Relaxed crystal structures

MgSc2O4 (Pnma), relaxed in r2SCAN:
{"group": "Pnma", "cell": {"a": 9.175, "b": 3.06, "c": 10.864}, "sites": [["Mg", "4c", 0.7724, 0.25, 0.6451], ["Sc", "4c", 0.4184, 0.25, 0.1098], ["Sc", "4c", 0.4274, 0.25, 0.6153], ["O", "4c", 0.2144, 0.25, 0.188], ["O", "4c", 0.1357, 0.25, 0.4764], ["O", "4c", 0.4987, 0.25, 0.7933], ["O", "4c", 0.4175, 0.25, 0.4181]]}

SrCa2O2(O2) (I4/mmm), relaxed in r2SCAN:
{"group": "I4/mmm", "cell": {"a": 3.441, "c": 16.694}, "sites": [["Sr", "2a", 0, 0, 0], ["Ca", "4e", 0, 0, 0.3187], ["O", "4e", 0, 0, 0.1791], ["O", "4e", 0, 0, 0.456]]}

MgAs2O4 (P21/c), relaxed in r2SCAN:
{"group": "P2_1/c", "cell": {"a": 4.587, "b": 5.09, "c": 17.715, "beta": 88.62}, "sites": [["Mg", "4e", 0.2553, 0.0102, 0.2516], ["As", "4e", 0.5095, 0.2183, 0.4066], ["As", "4e", 0.005, 0.782, 0.4037], ["O", "4e", 0.4958, 0.2674, 0.3086], ["O", "4e", -0.0143, 0.7592, 0.3053], ["O", "4e", 0.385, 0.8787, 0.4044], ["O", "4e", 0.8864, 0.1213, 0.4137]]}

CaSc2O4 (Fd-3m), relaxed in HSE06:
{"group": "Fd-3m", "origin": 2, "cell": {"a": 9.062}, "sites": [["Ca", "8a", 0.125, 0.125, 0.125], ["Sc", "16d", 0.5, 0.5, 0.5], ["O", "32e", 0.2664, 0.2664, 0.2664]]}
